Relaxed crystal structures

PbZr(AsO4)2 (C2/m), relaxed in r2SCAN:
{"group": "C2/m", "cell": {"a": 8.529, "b": 5.62, "c": 7.614, "beta": 91.64}, "sites": [["Pb", "2a", 0, 0, 0], ["Zr", "2c", 0, 0, 0.5], ["As", "4i", 0.3638, 0, 0.7297], ["O", "4i", 0.2343, 0, 0.5591], ["O", "4i", 0.2925, 0, 0.9292], ["O", "8j", 0.023, 0.2528, 0.2967]]}

ZnSnTa2O8 (P2), relaxed in r2SCAN:
{"group": "P2", "cell": {"a": 4.728, "b": 5.729, "c": 5.073, "beta": 89.31}, "sites": [["Zn", "1a", 0, 0.17, 0], ["Sn", "1b", 0, 0.8257, 0.5], ["Ta", "1c", 0.5, 0.6537, 0], ["Ta", "1d", 0.5, 0.3056, 0.5], ["O", "2e", 0.2879, 0.3787, 0.1818], ["O", "2e", 0.2348, 0.0997, 0.6583], ["O", "2e", 0.2716, 0.5959, 0.6761], ["O", "2e", 0.2379, 0.8611, 0.1637]]}

ScSn2SbO8 (P2), relaxed in r2SCAN:
{"group": "P2", "cell": {"a": 4.739, "b": 5.714, "c": 5.202, "beta": 90.17}, "sites": [["Sn", "1a", 0, 0.17, 0], ["Sn", "1b", 0, 0.8337, 0.5], ["Sc", "1c", 0.5, 0.6823, 0], ["Sb", "1d", 0.5, 0.3457, 0.5], ["O", "2e", 0.2732, 0.3905, 0.1811], ["O", "2e", 0.2453, 0.116, 0.6672], ["O", "2e", 0.2731, 0.602, 0.6653], ["O", "2e", 0.2152, 0.8965, 0.1742]]}

GaSn2TaO8 (P2), relaxed in r2SCAN:
{"group": "P2", "cell": {"a": 4.681, "b": 5.672, "c": 5.093, "beta": 89.59}, "sites": [["Sn", "1a", 0, 0.17, 0], ["Sn", "1b", 0, 0.8301, 0.5], ["Ga", "1c", 0.5, 0.6821, 0], ["Ta", "1d", 0.5, 0.3491, 0.5], ["O", "2e", 0.2734, 0.4001, 0.1795], ["O", "2e", 0.2334, 0.1253, 0.6581], ["O", "2e", 0.2806, 0.6146, 0.6799], ["O", "2e", 0.2348, 0.8958, 0.1676]]}

HfZrSn2O8 (P2), relaxed in r2SCAN:
{"group": "P2", "cell": {"a": 4.885, "b": 5.716, "c": 5.201, "beta": 89.65}, "sites": [["Sn", "1a", 0, 0.17, 0], ["Zr", "1b", 0, 0.8039, 0.5], ["Hf", "1c", 0.5, 0.6757, 0], ["Sn", "1d", 0.5, 0.3142, 0.5], ["O", "2e", 0.2659, 0.3906, 0.1767], ["O", "2e", 0.2326, 0.0953, 0.6755], ["O", "2e", 0.2815, 0.5936, 0.6751], ["O", "2e", 0.2217, 0.8908, 0.1715]]}

Ga2NbSbO8 (P2), relaxed in r2SCAN:
{"group": "P2", "cell": {"a": 4.603, "b": 5.554, "c": 4.964, "beta": 90.77}, "sites": [["Ga", "1a", 0, 0.165, 0], ["Ga", "1b", 0, 0.8368, 0.5], ["Nb", "1c", 0.5, 0.6885, 0], ["Sb", "1d", 0.5, 0.3201, 0.5], ["O", "2e", 0.2701, 0.3805, 0.1706], ["O", "2e", 0.2357, 0.0962, 0.6766], ["O", "2e", 0.2728, 0.6002, 0.6722], ["O", "2e", 0.2222, 0.8782, 0.1723]]}

AlSn2TaO8 (P2), relaxed in r2SCAN:
{"group": "P2", "cell": {"a": 4.65, "b": 5.622, "c": 5.033, "beta": 90.85}, "sites": [["Sn", "1a", 0, 0.17, 0], ["Al", "1b", 0, 0.8474, 0.5], ["Ta", "1c", 0.5, 0.6939, 0], ["Sn", "1d", 0.5, 0.3385, 0.5], ["O", "2e", 0.2774, 0.4033, 0.1612], ["O", "2e", 0.2262, 0.1015, 0.6666], ["O", "2e", 0.2632, 0.6271, 0.6756], ["O", "2e", 0.2265, 0.8854, 0.1848]]}
